Relaxed structures: Pnma LaYO3(100) on I-42d CuAlTe2(110)

2 cells of LaYO3(100) on 2 of CuAlTe2(110), with [010] along [1-10]; the film is strained by +1.9% and +0.3% in the plane and −0.8% along its normal. The learned potential PET-MAD placed the film on the substrate, for up to three pairs of terminations. DFT then relaxed up to 6 Å on each side of the interface, with the rest of the substrate held and the rest of the film rigid, and the same atoms of each slab alone.

The strained slab of Pnma LaYO3(100) alone (24 La, 72 O and 24 Y atoms), relaxed in r2SCAN+rVV10:
120
Lattice="4.9333 6.9338 0 -9.7455 6.9338 0 0 0 30.24" pbc="T T F"
O -4.003 3.137 6.824
O -1.713 6.342 6.821
O -8.874 6.592 6.812
O -6.597 9.806 6.834
O -0.528 3.079 7.255
O -5.399 6.547 7.257
La -0.972 8.618 7.491
La -5.843 12.086 7.492
Y -2.384 1.92 7.647
Y -0.035 5.211 7.649
Y -7.253 5.382 7.646
La -3.566 5.249 7.74
La -8.453 8.698 7.739
Y -4.913 8.68 7.651
O 0.886 7.298 7.831
O -3.988 10.763 7.832
O 1.903 4.727 8.795
O 3.668 7.189 8.783
O -2.97 8.177 8.787
O -1.22 10.65 8.792
O -2.886 2.793 9.522
O -1.033 5.397 9.521
O -7.758 6.28 9.51
O -5.885 8.872 9.535
O 0.745 2.179 10.196
O -4.129 5.643 10.196
La 1.511 6.855 10.274
La -3.367 10.316 10.274
Y -4.749 3.488 10.583
Y -2.293 6.933 10.581
Y -9.619 6.956 10.585
Y -7.167 10.402 10.579
O -0.438 8.239 10.823
O -5.309 11.71 10.823
La -1.123 3.498 10.92
La -5.993 6.967 10.92
O 1.464 5 11.771
O 3.24 7.517 11.764
O -3.408 8.467 11.771
O -1.633 10.984 11.764
O -3.432 3.266 12.449
O -8.305 6.733 12.449
O -1.656 5.78 12.454
O -6.529 9.247 12.454
O -0.423 3.007 13.262
O -5.295 6.473 13.262
La -1.096 8.704 13.337
La -5.968 12.171 13.337
Y -2.286 1.723 13.621
Y -7.159 5.19 13.621
Y 0.18 5.188 13.62
Y -4.692 8.655 13.62
La -3.413 5.142 13.899
La -8.285 8.609 13.899
O 0.785 7.371 13.975
O -4.088 10.838 13.975
O 2.023 4.598 14.778
O 3.809 7.114 14.78
O -2.849 8.065 14.778
O -1.064 10.581 14.78
O -2.882 2.86 15.475
O -1.111 5.378 15.462
O -7.755 6.327 15.475
O -5.984 8.845 15.462
O 0.756 2.172 16.276
O -4.116 5.639 16.276
La 1.491 6.877 16.355
La -3.382 10.344 16.355
Y -4.722 3.457 16.632
Y -9.595 6.923 16.632
Y -2.256 6.925 16.63
Y -7.129 10.391 16.63
La -1.13 3.508 16.914
La -6.002 6.975 16.914
O -0.391 8.208 16.991
O -5.264 11.675 16.991
O 1.464 5 17.799
O 3.24 7.517 17.792
O -3.408 8.467 17.799
O -1.633 10.984 17.792
O -3.432 3.266 18.477
O -1.656 5.78 18.482
O -8.305 6.733 18.477
O -6.529 9.247 18.482
La -1.087 8.692 19.329
La -5.96 12.159 19.329
O -0.463 3.034 19.4
O -5.335 6.5 19.4
Y -2.321 1.732 19.673
Y -7.194 5.199 19.673
Y 0.158 5.214 19.673
Y -4.715 8.681 19.673
La -3.383 5.117 19.977
La -8.256 8.584 19.977
O 0.777 7.372 20.072
O -4.095 10.839 20.072
O 2.032 4.517 20.716
O 3.867 7.112 20.723
O -2.84 7.984 20.716
O -1.006 10.579 20.723
O -2.988 2.991 21.463
O -1.25 5.432 21.462
O -7.861 6.458 21.463
O -6.123 8.899 21.462
O 0.843 2.104 22.38
O -4.029 5.571 22.38
La 1.331 6.985 22.533
La -3.542 10.452 22.533
Y 2.515 3.649 22.595
Y 4.864 6.953 22.593
Y -2.358 7.115 22.595
Y -0.009 10.419 22.593
La -1.004 3.421 22.77
La -5.877 6.888 22.77
O -0.491 8.276 22.986
O -5.364 11.743 22.986
O 0.887 4.86 23.433
O 3.188 8.095 23.436
O -3.986 8.327 23.433
O -1.685 11.562 23.436
